Relaxed structures from a DFT study of gaseous P(OMe); name: methoxophosphorus

They can include metastable forms and fragments. An ion may have rearranged or come apart. Learned potentials proposed many of the starting structures.

The neutral form of P(OMe) (1 C, 3 H, 1 O and 1 P atoms, triplet), relaxed in ωB97X-D3(BJ):
6
pbc="F F F"
P 0.762 -1.368 1.512
C -0.154 0.341 -0.319
O -0.03 -1.006 0.143
H -0.727 0.31 -1.245
H -0.683 0.951 0.419
H 0.832 0.772 -0.51

The cation of P(OMe) (1 C, 3 H, 1 O and 1 P atoms, charge +1, doublet), relaxed in ωB97X-D3(BJ):
6
pbc="F F F"
P -1.62 1.366 0.688
C 0.365 -0.38 -0.157
O -0.278 0.932 0.136
H -0.333 -1.175 0.096
H 1.264 -0.396 0.455
H 0.602 -0.347 -1.217

The anion of P(OMe) (1 C, 3 H, 1 O and 1 P atoms, charge -1, doublet), relaxed in ωB97X-D3(BJ):
6
pbc="F F F"
P -2.119 0.297 0.458
C 0.468 -0.035 -0.089
O -0.8 -0.635 -0.114
H 0.492 0.876 -0.704
H 0.756 0.25 0.933
H 1.203 -0.753 -0.483
